Relaxed structures: In0.5625Ga0.4375As/In0.75Al0.25As0.625P0.375 on InAs(001)

Each layer is strained to the substrate's lattice, and an alloy is one quasirandom cell.

Bulk In0.75Al0.25As0.625P0.375, strained in its (001) plane (4 Al, 10 As, 12 In and 6 P atoms), relaxed in r2SCAN+rVV10:
32
Lattice="8.6069 0 0 0 8.6069 0 0 0 11.3785" pbc="T T T"
In 4.343 0.029 0.646
In 4.344 4.269 0.622
In 8.567 4.314 0.647
In 8.567 8.596 0.674
As 2.172 4.312 2.103
As 2.172 8.6 2.111
As 6.432 0.088 2.231
As 6.434 4.216 2.226
In 2.201 2.15 3.596
Al 6.412 2.147 3.609
In 2.249 6.46 3.649
In 6.375 6.46 3.65
As 8.513 2.138 4.912
As 8.606 6.47 5.032
As 4.401 2.142 5.101
P 4.324 6.471 5.21
Al 4.336 4.334 6.392
In 8.565 4.267 6.435
In 8.572 0.039 6.489
Al 4.33 8.586 6.463
As 2.261 4.31 7.736
P 2.266 8.602 7.725
P 6.331 0.086 7.834
As 6.332 4.216 7.853
In 2.237 2.106 9.173
Al 6.361 2.095 9.176
In 2.189 6.501 9.223
In 6.421 6.502 9.223
As 8.504 2.134 10.487
P 4.41 2.134 10.557
P 8.596 6.47 10.604
P 4.316 6.466 10.668

A superlattice of the two layers (5 Al, 41 As, 11 Ga, 32 In and 7 P atoms), relaxed in r2SCAN:
96
Lattice="8.6069 0 0 0 8.6069 0 0 0 34.1659" pbc="T T T"
In 8.572 0 0.844
In 8.578 4.304 0.783
Ga 4.346 4.353 0.76
In 4.341 8.572 0.804
As 2.259 4.374 2.12
As 6.359 4.317 2.227
As 2.164 8.526 2.291
As 6.444 0.007 2.396
In 2.18 2.207 3.637
Ga 6.425 2.221 3.62
Ga 2.175 6.391 3.558
Ga 6.435 6.408 3.606
As 0.007 6.351 4.877
As 4.298 6.364 4.91
As 4.418 2.25 5.047
As 8.492 2.26 4.994
Ga 8.569 4.345 6.334
Ga 4.34 4.35 6.351
In 4.338 8.568 6.377
In 8.566 8.571 6.366
As 2.15 4.309 7.6
As 6.456 4.415 7.718
As 2.157 0.012 7.813
As 6.442 8.503 7.929
In 2.176 2.228 9.224
In 6.438 2.218 9.235
In 2.173 6.395 9.21
Ga 6.44 6.394 9.218
As 8.502 6.424 10.567
As 0.008 2.169 10.699
As 4.415 6.336 10.659
As 4.303 2.275 10.787
In 4.342 8.568 12.115
In 8.566 8.555 12.107
Ga 4.348 4.35 12.156
In 8.574 4.344 12.153
As 2.25 4.427 13.506
As 6.367 4.308 13.618
As 2.147 8.48 13.567
As 6.457 -0.001 13.679
In 2.152 2.168 14.9
Ga 6.438 2.17 14.955
Ga 2.172 6.436 14.955
Ga 6.437 6.44 14.95
As 4.385 2.154 16.307
As 8.51 2.174 16.315
As 8.591 6.43 16.258
As 4.319 6.452 16.273
In 4.338 4.307 17.802
In 4.338 8.603 17.786
In 8.561 8.59 17.797
In 8.561 4.319 17.851
As 2.163 8.583 19.247
As 2.172 4.325 19.283
As 6.431 0.078 19.367
As 6.422 4.224 19.404
In 2.205 2.137 20.733
Al 6.405 2.137 20.752
In 2.241 6.47 20.818
In 6.377 6.47 20.813
As 8.512 2.132 22.044
As 4.399 2.134 22.242
As 8.601 6.471 22.192
P 4.323 6.473 22.36
Al 4.334 4.33 23.528
In 8.571 0.044 23.631
In 8.563 4.258 23.571
Al 4.33 8.584 23.602
As 2.261 4.307 24.868
P 2.268 8.599 24.855
P 6.326 0.084 24.964
As 6.329 4.213 24.986
In 2.242 2.101 26.295
Al 6.359 2.088 26.297
In 2.193 6.502 26.351
In 6.419 6.503 26.35
As 8.504 2.118 27.59
P 4.413 2.126 27.677
P 8.597 6.481 27.721
P 4.318 6.468 27.801
In 4.349 4.259 29.114
In 8.569 4.304 29.097
In 4.346 0.034 29.157
In 8.567 8.601 29.181
As 2.174 0.002 30.621
As 2.156 4.291 30.556
As 6.433 0.096 30.746
As 6.46 4.201 30.684
In 2.173 2.17 32.096
Al 6.442 2.171 32.106
In 2.234 6.427 32.097
In 6.397 6.431 32.106
As 8.511 2.139 33.465
As 4.405 2.249 33.549
As 0.005 6.47 33.499
P 4.323 6.362 33.602
